Relaxed structures: Fm-3m BaS(100) on P63mc AlN(10-10)

3 cells of BaS(100) on 4 of AlN(10-10), with [001] along [1-210]; the film is strained by +3.8% and −2.9% in the plane and +0.1% along its normal. The learned potential PET-MAD placed the film on the substrate, for up to three pairs of terminations. DFT then relaxed up to 6 Å on each side of the interface, with the rest of the substrate held and the rest of the film rigid, and the same atoms of each slab alone.

The interface (56 Al, 18 Ba, 56 N and 18 S atoms), relaxed in r2SCAN+rVV10:
148
Lattice="-6.2031 0 0 -3.1016 -9.9436 0 0 0 50.4" pbc="T T F"
N -6.205 -6.856 7.438
N -3.103 -6.856 7.438
N -6.205 -1.884 7.438
N -3.103 -1.884 7.438
Al -6.206 -5.106 7.635
Al -3.104 -5.106 7.635
Al -6.206 -0.134 7.635
Al -3.104 -0.134 7.635
Al -7.755 -7.439 8.205
Al -4.653 -7.439 8.205
Al -4.653 -2.468 8.205
Al -1.552 -2.468 8.205
N -7.757 -9.339 8.268
N -4.655 -9.339 8.268
N -4.655 -4.367 8.268
N -1.553 -4.367 8.268
N -7.755 -6.879 10.078
N -4.654 -6.879 10.078
Al -7.755 -4.994 10.114
Al -4.654 -4.994 10.114
N -4.654 -1.907 10.078
N -1.552 -1.907 10.078
Al -4.654 -0.023 10.114
Al -1.552 -0.023 10.114
N -6.205 -9.357 10.964
N -3.103 -9.357 10.964
Al -6.204 -7.454 10.96
Al -3.103 -7.454 10.96
N -6.205 -4.386 10.964
N -3.103 -4.386 10.964
Al -6.204 -2.482 10.96
Al -3.103 -2.482 10.96
N -6.203 -6.878 12.759
N -3.102 -6.878 12.759
Al -6.203 -4.98 12.759
Al -3.102 -4.98 12.759
N -6.203 -1.906 12.759
N -3.102 -1.906 12.759
Al -6.203 -0.008 12.759
Al -3.102 -0.008 12.759
N -7.754 -9.364 13.654
N -4.652 -9.364 13.654
Al -7.754 -7.466 13.654
Al -4.652 -7.466 13.654
N -4.652 -4.392 13.654
N -1.551 -4.392 13.654
Al -4.652 -2.494 13.654
Al -1.551 -2.494 13.654
N -7.754 -6.878 15.445
N -4.652 -6.878 15.445
Al -7.754 -4.98 15.445
Al -4.652 -4.98 15.445
N -4.652 -1.906 15.445
N -1.551 -1.906 15.445
Al -4.652 -0.008 15.445
Al -1.551 -0.008 15.445
N -6.203 -9.364 16.34
N -3.102 -9.364 16.34
Al -6.203 -7.466 16.34
Al -3.102 -7.466 16.34
N -6.203 -4.392 16.34
N -3.102 -4.392 16.34
Al -6.203 -2.494 16.34
Al -3.102 -2.494 16.34
N -6.203 -6.878 18.131
N -3.102 -6.878 18.131
Al -6.203 -4.98 18.131
Al -3.102 -4.98 18.131
N -6.203 -1.906 18.131
N -3.102 -1.906 18.131
Al -6.203 -0.008 18.131
Al -3.102 -0.008 18.131
N -7.754 -9.364 19.026
N -4.652 -9.364 19.026
Al -7.754 -7.466 19.026
Al -4.652 -7.466 19.026
N -4.652 -4.392 19.026
N -1.551 -4.392 19.026
Al -4.652 -2.494 19.026
Al -1.551 -2.494 19.026
Al -4.652 -9.941 20.84
N -7.754 -6.856 20.799
N -4.652 -6.889 20.842
Al -4.652 -4.98 20.83
Al -1.551 -4.955 20.819
N -4.652 -1.901 20.806
Al -4.653 -0.007 20.814
N -1.55 -1.907 20.852
N -6.221 -9.368 21.705
N -3.083 -9.368 21.707
Al -6.243 -7.48 21.679
Al -3.061 -7.481 21.681
N -6.204 -4.386 21.705
N -3.101 -4.386 21.705
Al -6.171 -2.499 21.702
Al -3.133 -2.499 21.701
N -6.248 -6.853 23.504
N -3.056 -6.853 23.509
Al -6.218 -4.956 23.54
Al -3.087 -4.956 23.54
N -6.128 -1.896 23.548
N -3.175 -1.896 23.545
Al -9.261 -9.931 23.571
Al -6.247 -9.93 23.567
Al -4.653 -7.626 23.927
Al -1.551 -2.537 24.036
N -4.654 -9.343 24.239
N -7.753 -9.317 24.426
Al -7.752 -7.489 24.443
N -4.652 -4.506 24.354
N -1.551 -4.284 24.361
Al -4.65 -2.692 24.464
S -7.734 -6.682 26.737
Ba -4.629 -6.015 26.773
S -4.628 -2.857 26.92
Ba -7.722 -9.771 27.094
Ba -1.525 -3.298 27.242
S -1.52 -0.35 27.396
S -4.63 -6.256 30.027
Ba -7.732 -6.469 30.234
Ba -4.627 -9.665 30.253
S -1.528 -3.263 30.337
Ba -4.63 -2.991 30.265
S -7.729 -9.67 30.368
Ba -7.731 -9.716 33.453
S -4.629 -9.716 33.453
S -7.731 -6.402 33.453
Ba -4.629 -6.402 33.453
S -4.629 -3.087 33.453
Ba -1.528 -3.087 33.453
S -7.731 -9.716 36.652
Ba -4.629 -9.716 36.652
Ba -7.731 -6.402 36.652
S -4.629 -6.402 36.652
Ba -4.629 -3.087 36.652
S -1.528 -3.087 36.652
Ba -7.729 -9.712 39.854
S -4.626 -9.717 39.864
S -7.727 -6.402 39.864
Ba -4.627 -6.398 39.854
S -4.626 -3.088 39.864
Ba -1.525 -3.083 39.854
S -7.728 -9.719 42.987
Ba -4.627 -9.72 42.992
Ba -7.728 -6.405 42.992
S -4.626 -6.404 42.987
Ba -4.627 -3.09 42.992
S -1.524 -3.09 42.987

The strained slab of Fm-3m BaS(100) alone (18 Ba and 18 S atoms), relaxed in r2SCAN+rVV10:
36
Lattice="-6.2031 0 0 -3.1016 -9.9436 0 0 0 30.24" pbc="T T F"
Ba -7.726 -9.743 7.18
S -4.625 -9.734 7.186
S -7.726 -6.418 7.185
Ba -4.626 -6.426 7.178
S -4.625 -3.104 7.184
Ba -1.524 -3.113 7.178
S -7.731 -9.735 10.31
Ba -4.63 -9.737 10.317
Ba -7.73 -6.421 10.316
S -4.628 -6.42 10.309
Ba -4.63 -3.109 10.317
S -1.528 -3.106 10.311
Ba -7.731 -9.737 13.524
S -4.629 -9.737 13.524
S -7.731 -6.423 13.524
Ba -4.629 -6.423 13.524
S -4.629 -3.108 13.524
Ba -1.528 -3.108 13.524
S -7.731 -9.737 16.722
Ba -4.629 -9.737 16.722
Ba -7.731 -6.423 16.722
S -4.629 -6.423 16.722
Ba -4.629 -3.108 16.722
S -1.528 -3.108 16.722
Ba -7.729 -9.733 19.925
S -4.626 -9.738 19.934
S -7.727 -6.423 19.934
Ba -4.627 -6.419 19.925
S -4.626 -3.109 19.934
Ba -1.526 -3.104 19.925
S -7.728 -9.74 23.058
Ba -4.627 -9.741 23.063
Ba -7.728 -6.426 23.063
S -4.626 -6.426 23.058
Ba -4.627 -3.111 23.063
S -1.524 -3.111 23.058
